Relaxed structures from a DFT study of these cases:
- solid Ni(C12H28NP2STe)2 (C12H28NP2STe has SMILES CC(C)P(=S)(N=P([Te-])(C(C)C)C(C)C)C(C)C); molecular crystal, 1 formula unit per primitive cell
- gaseous Ni(C12H28NP2STe)2 (C12H28NP2STe has SMILES CC(C)P(=S)(N=P([Te-])(C(C)C)C(C)C)C(C)C); 1 formula unit per primitive cell

They can include metastable forms, forms that only their symmetry keeps from distorting, and reference structures, such as a clean host or a free molecule. Many lattices were held, and may come from another functional.

The crystal (Ni(C12H28NP2STe)2), relaxed in rev-vdW-DF2 with the lattice free:
{"group": "P-1", "cell": {"a": 8.331, "b": 9.492, "c": 12.627, "alpha": 106.06, "beta": 98.8, "gamma": 110.42}, "sites": [["C", "2i", 0.0342, 0.5943, 0.2464], ["C", "2i", 0.0858, 0.2214, 0.4284], ["C", "2i", 0.0907, 0.7612, 0.5727], ["C", "2i", 0.162, 0.4334, 0.7756], ["C", "2i", 0.2401, 0.3837, 0.4536], ["C", "2i", 0.2763, 0.0545, 0.2883], ["C", "2i", 0.2824, 0.5958, 0.8701], ["C", "2i", 0.3659, 0.0445, 0.3999], ["C", "2i", 0.4047, 0.1807, 0.2526], ["C", "2i", 0.4301, 0.3066, 0.8249], ["C", "2i", 0.4674, 0.1687, 0.8464], ["C", "2i", 0.484, 0.3351, 0.7193], ["H", "2i", 0.052, 0.4958, 0.2696], ["H", "2i", 0.0772, 0.5932, 0.1679], ["H", "2i", 0.0789, 0.6774, 0.4887], ["H", "2i", 0.1126, 0.1706, 0.4949], ["H", "2i", 0.1207, 0.7097, 0.3157], ["H", "2i", 0.1248, 0.7129, 0.6388], ["H", "2i", 0.2008, 0.4273, 0.6949], ["H", "2i", 0.2012, 0.8776, 0.5899], ["H", "2i", 0.2283, 0.4262, 0.381], ["H", "2i", 0.2288, 0.9361, 0.2186], ["H", "2i", 0.2385, 0.475, 0.5294], ["H", "2i", 0.2441, 0.6018, 0.9505], ["H", "2i", 0.2652, 0.694, 0.8462], ["H", "2i", 0.2699, 0.9667, 0.4326], ["H", "2i", 0.341, 0.1825, 0.1702], ["H", "2i", 0.3706, 0.3781, 0.472], ["H", "2i", 0.3789, 0.6549, 0.2745], ["H", "2i", 0.3887, 0.8019, 0.1379], ["H", "2i", 0.3943, 0.0568, 0.7714], ["H", "2i", 0.3949, 0.2334, 0.6405], ["H", "2i", 0.4249, 0.6193, 0.887], ["H", "2i", 0.4263, 0.1452, 0.9209], ["H", "2i", 0.4367, 0.1648, 0.4674], ["H", "2i", 0.4556, 0.3025, 0.3174], ["H", "2i", 0.4657, 0.9953, 0.3851], ["H", "2i", 0.4797, 0.8479, 0.7574], ["H", "2i", 0.4808, 0.447, 0.7116], ["H", "2i", 0.4951, 0.582, 0.099], ["N", "2i", 0.0717, 0.1015, 0.6995], ["Ni", "1a", 0, 0, 0], ["P", "2i", 0.06, 0.0654, 0.2937], ["P", "2i", 0.1921, 0.2651, 0.8085], ["S", "2i", 0.0328, 0.8675, 0.8367], ["Te", "2i", 0.1289, 0.2799, 0.9967]]}

A free molecule (24 C, 56 H, 2 N, 1 Ni, 4 P, 2 S and 2 Te atoms), relaxed in rev-vdW-DF2:
91
pbc="F F F"
H -0.194 -2.819 5.037
H 1.277 -1.896 5.405
H -0.322 -1.122 5.569
H 0.83 -3.357 2.731
H 1.219 -2.041 1.594
H 2.264 -2.341 3.003
H 4.185 0.418 4.869
H 3.269 -1.009 4.341
H 3.714 0.245 3.158
H 3.095 2.625 5.23
H 2.709 2.688 3.491
H 1.414 2.916 4.699
H 0.194 2.819 -5.037
H -1.277 1.896 -5.405
H 0.322 1.122 -5.569
H -0.83 3.357 -2.731
H -1.219 2.041 -1.594
H -2.264 2.341 -3.003
H -4.185 -0.418 -4.869
H -3.269 1.009 -4.341
H -3.714 -0.245 -3.158
H -3.095 -2.625 -5.23
H -2.709 -2.688 -3.491
H -1.414 -2.916 -4.699
H -5.499 1.459 4.323
H -4.676 2.851 3.585
H -4.863 1.334 2.667
H -4.22 -0.522 5.185
H -3.608 -0.831 3.536
H -2.466 -0.669 4.898
H -1.85 5.261 4.273
H -2.794 3.94 4.996
H -1.014 3.846 4.962
H -0.855 5.071 1.992
H 0.195 3.761 2.598
H -0.793 3.498 1.144
H 5.499 -1.459 -4.323
H 4.676 -2.851 -3.585
H 4.863 -1.334 -2.667
H 4.22 0.522 -5.185
H 3.608 0.831 -3.536
H 2.466 0.669 -4.898
H 1.85 -5.261 -4.273
H 2.794 -3.94 -4.996
H 1.014 -3.846 -4.962
H 0.855 -5.071 -1.992
H -0.195 -3.761 -2.598
H 0.793 -3.498 -1.144
H -0.681 -1.421 3.061
H 1.715 0.565 5.492
H 0.681 1.421 -3.061
H -1.715 -0.565 -5.492
H -3.121 1.719 5.195
H -2.885 3.716 2.506
H 3.121 -1.719 -5.195
H 2.885 -3.716 -2.506
N -0.568 1.204 3.982
N 0.568 -1.204 -3.982
S 1.308 0.97 1.485
S -1.308 -0.97 -1.485
Te -2.254 0.621 0.939
Te 2.254 -0.621 -0.939
C 0.271 -1.823 4.962
C 1.221 -2.328 2.655
C 3.385 0.074 4.194
C 2.337 2.362 4.474
C -0.271 1.823 -4.962
C -1.221 2.328 -2.655
C -3.385 -0.074 -4.194
C -2.337 -2.362 -4.474
C -4.665 1.754 3.666
C -3.408 -0.292 4.476
C -1.901 4.167 4.394
C -0.778 3.981 2.133
C 4.665 -1.754 -3.666
C 3.408 0.292 -4.476
C 1.901 -4.167 -4.394
C 0.778 -3.981 -2.133
C 0.341 -1.397 3.489
C 2.098 0.848 4.493
C -0.341 1.397 -3.489
C -2.098 -0.848 -4.493
C -3.347 1.218 4.234
C -1.93 3.495 3.016
C 3.347 -1.218 -4.234
C 1.93 -3.495 -3.016
P 0.702 0.418 3.369
P -0.702 -0.418 -3.369
P -1.892 1.647 3.174
P 1.892 -1.647 -3.174
Ni 0 0 0

A free molecule (24 C, 56 H, 2 N, 1 Ni, 4 P, 2 S and 2 Te atoms), relaxed in rev-vdW-DF2:
91
pbc="F F F"
H -1.998 -1.641 2.792
H -1.447 0.012 3.185
H -1.118 -0.674 1.575
H -0.908 -2.452 4.837
H 0.853 -2.41 5.065
H -0.108 -0.922 5.274
H 3.373 -2.709 2.11
H 4.032 -3.155 3.706
H 2.291 -3.314 3.388
H 4.189 0.577 3.899
H 5.113 -0.937 4.065
H 4.588 -0.392 2.452
H 1.442 0.729 -5.758
H -0.076 1.647 -5.827
H -0.114 -0.137 -5.822
H 0.491 2.935 -3.574
H 2.055 2.09 -3.658
H 1.053 1.969 -2.188
H -3.181 3.341 -4.695
H -1.419 3.153 -4.564
H -2.418 3.181 -3.091
H -4.738 1.412 -4.422
H -4.186 1.233 -2.736
H -4.143 -0.169 -3.841
H -0.88 4.804 2.955
H -0.982 5.22 4.681
H 0.565 5.386 3.824
H -1.886 3.008 5.36
H -1.924 2.46 3.661
H -1.066 1.493 4.896
H 4.201 4.185 4.221
H 2.636 4.152 5.063
H 3.495 2.629 4.727
H 4.387 3.695 1.791
H 3.925 2.007 2.126
H 3.038 2.934 0.897
H 0.121 -5.797 -3.981
H -1.199 -5.535 -2.819
H 0.45 -4.973 -2.44
H 1.012 -3.928 -5.404
H 1.505 -3.05 -3.93
H 0.472 -2.249 -5.143
H -4.678 -4.021 -2.661
H -3.363 -4.422 -3.787
H -4.017 -2.764 -3.736
H -3.743 -1.374 -1.484
H -2.68 -2.016 -0.213
H -4.258 -2.794 -0.532
H 0.351 -2.422 2.605
H 2.737 -1.248 4.759
H 0.927 -0.119 -3.498
H -2.427 0.974 -5.253
H 0.596 3.3 5.217
H 2.198 4.503 2.641
H -1.374 -3.855 -4.674
H -2.394 -4.145 -1.498
N 1.365 1.005 3.657
N -1.643 -1.185 -3.63
S 2.041 -0.287 0.893
S -1.583 0.918 -1.297
Te -0.112 2.558 0.849
Te 0.474 -2.098 -0.975
C -1.182 -0.912 2.651
C -0.005 -1.842 4.676
C 3.175 -2.69 3.193
C 4.296 -0.446 3.513
C 0.397 0.745 -5.408
C 1.019 2.013 -3.286
C -2.379 2.834 -4.135
C -3.996 0.918 -3.774
C -0.338 4.764 3.913
C -1.299 2.516 4.568
C 3.257 3.625 4.323
C 3.533 3.003 1.877
C -0.291 -5.085 -3.248
C 0.68 -3.205 -4.643
C -3.753 -3.638 -3.121
C -3.392 -2.299 -1.002
C 0.122 -1.508 3.183
C 3.005 -1.249 3.686
C 0.368 0.76 -3.873
C -2.583 1.318 -4.214
C -0.023 3.316 4.3
C 2.573 3.512 2.955
C -0.564 -3.74 -3.928
C -2.756 -3.243 -2.025
P 1.574 -0.394 2.888
P -1.334 0.355 -3.257
P 1.041 2.462 3.048
P -1.232 -2.475 -2.753
Ni 0.177 0.26 -0.147
